Relaxed structures: amorphous As44Te36.4Se19.6

A learned potential made each cell by melting and quenching, and set its density. DFT then relaxed only the atoms.

A cell of the glass (As36Se16Te30), relaxed in r2SCAN-D3:
82
Lattice="13.7542 0 0 0 13.7542 0 0 0 13.7542" pbc="T T T"
Se 10.896 7.158 0.076
Te 7.283 7.762 0.064
Te 9.016 11.498 0.095
Te 7.869 4.582 0.737
As 10.536 4.862 0.722
Te 0.465 5.038 0.896
Te 13.385 1.184 1.15
As 11.635 12.958 1.194
As 13.051 7.411 1.302
As 5.351 10.703 1.302
Te 13.294 10.965 1.737
As 4.91 0.664 2.075
As 7.349 11.979 2.09
Te 3.531 12.213 2.407
Te 11.871 2.783 2.983
As 4.525 4.264 3.024
Te 7.03 3.302 3.082
Te 3.059 2.076 3.175
Se 10.544 13.204 3.326
Te 1.965 6.807 3.452
As 8.08 10.2 3.679
As 5.784 7.463 3.923
Te 11.711 7.818 4.073
As 12.837 11.321 4.328
Se 5.98 9.703 4.743
Se 0.242 13.414 4.726
As 11.971 1.025 4.965
Se 10.08 3.593 5.079
Se 7.582 6.266 5.065
Te 7.32 0.152 5.271
As 0.285 7.65 5.338
Te 1.204 10.123 5.279
Se 4.131 4.599 5.362
As 3.804 6.984 5.383
As 8.929 11.798 5.449
Te 0.115 2.982 6.037
Te 10.278 8.833 6.296
As 11.644 4.528 6.537
As 7.98 7.586 6.999
Se 2.839 0.543 7.322
Te 6.339 3.381 7.823
Te 7.742 11.103 7.773
Te 11.915 12.442 7.821
As 6.855 13.607 7.834
As 2.264 12.036 8.058
As 9.293 5.863 8.203
Se 11.302 3.173 8.535
Te 4.564 5.903 8.608
Se 13.184 8.788 8.563
As 13.666 2.826 8.69
As 8.822 1.075 8.794
Te 0.697 5.354 8.795
Te 4.97 9.645 8.865
Te 4.014 1.929 9.14
As 10.921 9.346 9.172
As 0.219 12.503 9.459
As 7.832 4.442 9.725
Te 2.866 7.915 9.721
As 4.108 11.967 9.749
As 10.066 12.85 9.71
Se 9.903 7.243 10.07
As 0.172 10.128 10.428
As 6.331 6.272 10.48
As 13.197 6.001 11.017
Te 7.697 1.13 11.175
Te 11.653 0.458 11.311
Te 1.618 1.071 11.271
Se 3.437 4.108 11.407
Se 11.728 10.218 11.366
Se 12.722 3.765 11.753
As 3.385 10.852 11.83
Te 7.319 10.082 12.05
As 10.345 4.047 12.101
As 5.348 5.078 12.449
As 1.474 6.347 12.535
As 9.783 1.648 12.711
As 5.447 11.82 12.843
Te 1.661 12.602 12.875
As 2.835 2.528 13.182
Se 4.878 1.323 13.447
Se 0.696 8.483 13.445
Te 4.543 7.317 13.64

A cell of the glass (As36Se16Te30), relaxed in r2SCAN-D3:
82
Lattice="13.7542 0 0 0 13.7542 0 0 0 13.7542" pbc="T T T"
Se 5.302 7.951 0.279
As 10.764 9.294 0.414
Te 8.402 12.808 0.451
Te 0.45 8.607 0.623
As 6.229 11.427 0.938
Se 0.366 1.641 0.981
Te 11.476 11.813 1.106
Te 6.379 1.674 1.157
Te 0.54 11.294 1.282
As 8.567 8.711 1.437
Te 4.752 3.89 1.536
Se 12.128 8.124 2.022
As 4.312 8.876 2.277
Te 8.726 4.525 2.535
As 6.36 5.653 2.675
As 7.795 10.711 2.707
Se 10.786 1.139 2.751
Se 3.167 6.781 2.856
As 1.522 1.973 3.075
Te 3.16 12.949 3.301
Te 0.692 4.472 3.608
As 11.74 11.636 4.03
Te 6.365 8.811 4.064
As 9.742 13.1 4.215
As 13.641 0.563 4.364
As 10.238 9.697 4.481
Te 2.351 10.622 4.626
As 7.171 1.828 4.687
As 11.751 2.145 4.715
Se 11.869 6.416 4.746
Se 6.559 13.243 4.752
Se 5.964 5.27 5.056
As 3.817 6.504 5.168
Te 4.743 2.389 5.597
As 4.323 13.523 5.615
As 2.214 4.604 5.705
Te 4.715 10.21 5.951
As 10.488 0.563 6.247
As 11.311 8.268 6.161
Se 1.315 0.847 6.311
Te 8.858 10.882 6.331
As 12.268 4.991 6.629
Se 8.547 1.903 6.736
Te 13.725 9.288 6.694
Te 8.644 5.876 6.843
Se 12.437 11.71 6.777
Te 0.772 6.234 7.277
As 0.421 13.028 7.93
Te 7.366 8.054 7.974
As 10.789 6.11 8.351
Te 12.811 1.383 8.733
Te 3.699 7.228 8.917
Te 6.452 11.327 9.117
As 9.92 9.313 9.562
Te 10.133 3.944 9.664
Se 10.017 12.777 10.1
As 2.72 0.081 10.174
Te 6.175 6.798 10.163
Te 3.958 3.549 10.394
As 2.298 5.579 10.4
Te 13.191 7.827 10.373
Te 12.112 10.394 10.639
As 8.515 11.012 10.74
Te 2.65 10.255 10.774
As 1.819 2.201 11.056
Se 8.21 1.7 11.235
As 5.054 11.156 11.34
Te 12.554 1.041 11.418
Te 9.288 7.462 11.428
As 11.969 4.372 11.53
As 4.659 13.572 11.68
As 1.463 12.376 11.791
As 10.018 0.368 12.116
As 11.703 6.773 12.244
Se 2.728 6.421 12.622
As 7.049 3.074 12.82
As 7.029 9.482 13.37
As 2.359 2.367 13.51
Se 3.114 13.017 13.468
Se 10.894 3.539 13.553
Te 1.09 4.738 13.6
As 8.812 4.722 13.683

A cell of the glass (As36Se16Te29), relaxed in r2SCAN-D3:
81
Lattice="13.6876 0 0 0 13.6876 0 0 0 13.6876" pbc="T T T"
As 6.66 3.154 0.149
As 9.072 3.048 0.345
Te 0.564 8.761 1.008
As 10.769 8.395 1.18
Se 6.829 11.971 1.272
Te 8.163 8.16 1.44
Se 9.589 5.13 1.455
Te 10.047 0.457 1.588
Te 3.214 5.393 1.579
Te 3.165 12.209 1.757
Te 0.474 11.226 2.163
Te 6.141 1.992 2.476
Te 5.663 6.165 2.563
Te 10.782 11.56 2.575
Te 13.171 5.343 2.732
As 7.41 10.21 2.844
As 7.748 13.606 2.788
Se 1.579 2.166 2.919
Te 5.092 8.87 3.159
As 0.968 7.463 3.34
As 3.474 3.595 3.471
As 2.32 0.046 3.888
Te 9.53 3.699 4.632
Se 12.938 8.472 4.683
Se 2.661 10.057 4.941
Te 4.495 0.553 5.14
As 5.8 11.302 5.318
Te 10.493 11.773 5.301
As 0.349 10.473 5.54
As 2.881 4.774 5.597
As 11.62 0.538 5.751
Te 10.493 6.061 5.763
As 7.181 9.288 6.028
Te 13.26 3.643 6.245
As 2.036 2.604 6.379
Te 5.375 4.491 6.354
As 8.595 2.373 6.642
As 7.263 12.799 6.741
Se 13.671 13.519 6.827
As 3.931 10.811 6.882
Te 8.251 6.382 7.267
Te 5.128 8.493 7.445
As 8.415 10.764 7.629
Se 10.402 1.081 7.729
Se 0.619 9.96 7.883
As 5.245 2.428 7.976
As 13.505 6.728 8.285
As 12.226 11.097 8.267
As 8.747 4.109 8.48
Te 2.42 6.654 8.731
As 2.843 2.801 8.752
Se 5.996 12.986 8.811
Te 12.814 4.268 8.876
Te 10.769 9.062 9.03
As 0.006 0.675 9.114
Se 2.399 0.413 9.182
As 6.625 3.683 9.712
As 6.991 10.944 9.667
Te 12.882 12.22 10.514
As 8.12 1.893 10.61
Te 12.691 7.742 10.563
Se 8.813 11.897 10.932
As 5.539 8.533 11.027
Te 8.114 7.924 11.215
As 2.233 6.975 11.313
Te 2.601 9.664 11.4
Se 4.699 1.067 11.543
Te 11.574 1.872 11.688
As 9.601 3.617 11.692
Te 4.65 6.176 11.836
Se 1.611 3.036 12.127
As 6.866 1.034 12.613
As 8.585 10.174 12.608
Se 4.592 9.726 12.962
Se 10.96 9.964 13.004
As 2.241 13.281 13.128
As 3.283 1.829 13.395
As 10.594 6.426 13.355
As 13.39 2.488 13.534
Se 13.621 0.026 13.556
Te 13.164 5.729 13.681

A cell of the glass (As36Se16Te30), relaxed in r2SCAN-D3:
82
Lattice="13.7542 0 0 0 13.7542 0 0 0 13.7542" pbc="T T T"
Te 8.458 8.198 0.208
As 10.329 13.629 0.442
Se 7.109 0.21 0.561
Te 1.404 6.156 0.708
As 2.682 11.383 0.769
As 10.91 4.8 0.952
As 5.166 11.135 1.144
Se 12.582 0.352 1.16
As 8.85 1.774 1.208
Te 7.716 5.458 1.428
Se 11.265 7.172 1.434
Se 4.872 3.108 1.578
As 5.231 8.936 2.332
Te 9.974 11.767 2.265
As 3.458 1.524 2.619
As 4.29 5.215 2.58
As 1.289 2.697 2.657
As 0.017 11.221 2.847
Se 11.423 3.669 3.052
As 1.891 5.063 3.065
Se 2.942 8.652 3.122
Se 5.451 12.369 3.251
As 12.128 12.99 3.271
Se 1.727 12.571 3.687
Te 8.466 1.344 3.752
As 11.017 6.813 3.833
As 9.225 3.835 4.149
Se 13.29 7.482 4.385
As 5.788 10.289 4.394
Te 9.754 8.986 4.63
Te 5.186 4.631 4.983
Te 12.844 9.909 5.011
As 1.23 2.188 5.068
Te 7.611 7.086 5.135
As 3.442 9.878 5.168
Te 3.887 2.212 5.394
As 13.738 4.237 5.867
Se 9.725 3.351 6.479
As 4.136 7.865 6.487
Se 1.491 5.781 6.933
As 6.492 8.51 7.046
Te 10.554 5.69 7.248
Se 9.249 13.69 7.171
Te 12.653 12.229 7.46
Te 5.929 12.643 7.541
Te 2.547 13.215 7.46
As 13.505 2.968 7.992
Te 1.545 10.54 8.166
Te 9.317 10.028 8.28
As 11.224 0.531 8.394
As 2.013 3.923 8.411
Te 12.92 8.478 8.586
Se 3.28 8.634 8.616
Se 6.703 6.955 8.878
As 12.296 4.874 9.028
As 8.085 12.649 9.006
Te 5.729 3.147 9.296
As 11.672 10.673 9.315
As 4.578 11.74 9.648
As 3.381 0.086 9.876
As 10.64 3.453 10.172
Te 7.791 1.549 10.317
As 6.56 8.932 10.316
As 1.557 4.906 10.621
As 9.007 8.727 10.589
Se 3.775 5.886 10.72
Te 10.676 13.484 10.91
Te 13.248 7.755 11.307
As 1.633 12.935 11.432
Te 12.273 1.977 11.649
Se 2.313 2.821 11.567
As 4.576 3.784 11.592
Te 9.856 5.507 11.576
Te 6.141 11.958 11.705
As 2.384 10.648 12.073
As 6.021 0.787 12.215
Te 9.64 10.439 12.437
Te 13.538 10.181 12.473
Te 7.497 4.446 12.658
Te 5.883 8.241 12.745
Te 2.872 0.095 13.646
Te 13.343 4.27 13.656

A cell of the glass (As36Se16Te30), relaxed in r2SCAN-D3:
82
Lattice="13.7542 0 0 0 13.7542 0 0 0 13.7542" pbc="T T T"
As 12.239 3.899 0.227
Te 2.257 4.984 0.388
As 5.81 3.959 0.569
As 9.783 10.806 0.637
Te 12.114 12.036 0.562
Te 10.519 0.561 0.68
Te 10.181 8.151 0.71
As 0.444 9.294 0.738
Te 2.685 1.451 0.995
As 3.178 12.5 0.977
Te 3.032 9.044 1.274
Te 8.171 3.023 1.381
As 0.254 0.966 1.979
As 13.594 7.243 2.017
Te 6.367 8.166 2.28
As 2.269 6.732 2.401
Te 5.359 12.236 2.42
As 8.693 13.534 2.521
Te 11.455 3.88 2.735
As 5.112 4.764 2.793
Se 8.868 7.563 2.81
Se 9.253 11.224 2.941
Te 4.523 2.195 3.395
Te 0.215 3.08 3.548
Te 0.81 12.743 3.65
As 7.383 4.402 3.817
As 4.29 10.946 4.446
As 6.007 9.178 4.704
Te 9.473 0.705 4.878
As 11.948 8.833 4.905
Se 6.639 2.547 5.109
Te 1.631 8.294 5.096
As 11.405 12.756 5.323
As 1.007 0.573 5.683
Te 10.53 4.853 5.822
Se 6.938 6.24 5.852
Te 4.387 7.472 5.892
Te 12.808 6.484 5.989
As 4.257 0.09 6.174
Se 9.998 9.387 6.187
As 13.715 10.031 6.204
Se 5.675 11.905 6.209
Se 12.588 0.489 6.779
As 2.227 12.649 7.02
As 10.817 11.348 7.33
Te 0.572 3.631 7.378
As 6.593 4.702 7.625
Se 8.647 12.09 8.004
Te 9.239 1.486 8.201
Te 2.872 4.899 8.169
Te 9.256 4.375 8.303
As 4.303 1.293 8.384
Te 13.328 8.92 8.55
Se 8.268 7.689 8.732
Se 2.287 0.12 9.094
As 6.203 6.564 9.275
Te 13.543 11.462 9.639
Se 5.879 13.697 9.574
As 12.958 3.542 9.73
As 1.326 6.207 9.894
Te 3.367 9.54 10.311
Se 6.66 10.372 10.503
As 8.673 11.737 10.452
Te 12.838 1.085 10.638
Se 5.266 3.422 10.759
Se 10.337 9.976 10.796
Te 10.098 1.243 10.872
As 7.058 5.019 11.019
As 8.898 8.077 11.052
As 6.738 1.559 11.162
Se 0.991 4.169 11.174
Te 11.131 6.63 11.16
As 1.459 10.835 11.574
As 2.647 7.416 11.689
As 0.457 8.611 12.098
As 4.146 12.765 12.428
As 5.832 10.931 12.742
Te 9.953 4.854 13.086
Te 6.208 6.294 13.174
As 5.789 0.662 13.266
Se 7.481 12.67 13.292
As 13.595 5.956 13.655

A cell of the glass (As36Se16Te30), relaxed in r2SCAN-D3:
82
Lattice="13.7542 0 0 0 13.7542 0 0 0 13.7542" pbc="T T T"
Te 10.325 10.259 0.103
Se 13.498 3.664 0.151
As 7.847 11.029 0.256
Te 6.758 7.23 0.623
As 10.942 1.323 1.044
Te 4.543 9.693 1.112
Te 3.229 1.88 1.16
As 4.654 5.763 1.259
As 1.764 4.113 1.372
As 10.211 3.684 1.608
Te 2.523 11.527 1.837
As 8.7 0.562 1.967
Se 7.964 2.877 2.072
As 13.332 9.511 2.077
Te 13.415 6.888 2.184
As 3.439 7.643 2.361
Te 9.049 8.094 2.37
Te 0.233 0.106 3.235
Te 10.342 11.885 3.543
Se 0.724 3.816 3.556
As 11.333 9.483 3.557
Te 5.891 13.079 3.801
As 6.891 5.581 4.005
As 0.927 9.684 4.174
Te 6.181 10.226 4.286
As 2.811 2.975 4.416
As 1.201 7.171 4.364
Te 4.871 7.219 4.58
As 8.857 6.899 4.723
Te 10.493 1.568 4.862
As 2.17 0.5 4.977
As 12.084 13.202 4.98
As 12.652 9.617 5.681
Se 6.791 4.17 5.941
Te 12.797 7.001 6.021
Te 3.998 10.52 5.995
As 5.909 0.403 6.164
Te 7.975 8.859 6.247
Se 2.665 4.041 6.552
As 8.19 13.265 6.736
Se 0.862 0.947 6.947
Se 10.861 2.408 7.172
As 4.885 12.405 7.642
As 6.724 5.763 7.751
As 2.789 2.02 7.886
Se 1.182 10.423 7.977
Se 7.117 11.508 8.053
Te 2.648 7.097 8.196
Te 10.393 10.896 8.192
Se 13.54 4.727 8.474
As 0.044 7.11 8.548
Te 8.75 1.318 8.601
Te 10.049 7.546 8.553
Te 12.063 13.033 8.672
Se 8.841 5.303 8.856
Te 5.399 4.047 9.287
As 2.877 9.42 9.382
As 0.508 12.029 9.649
Te 6.094 0.778 9.99
As 1.891 2.952 10.069
Se 13.409 2.08 10.417
As 12.281 4.21 10.509
Se 7.085 8.863 10.862
As 10.254 10.72 10.943
As 9.495 8.329 11.103
Se 2.856 0.986 11.163
As 13.153 10.414 11.152
As 5.523 12.324 11.246
Te 1.36 8.734 11.526
As 7.682 11.052 11.531
Te 6.282 5.269 11.626
Te 8.366 2.675 12.015
Te 10.607 1.03 12.214
As 0.083 5.344 12.186
Te 3.673 5.827 12.559
Te 9.879 4.783 12.991
Te 12.211 7.22 12.965
Se 13.348 11.981 12.994
As 2.006 12.168 13.11
As 1.536 0.863 13.18
Se 5.457 13.084 13.545
As 7.882 13.49 13.499
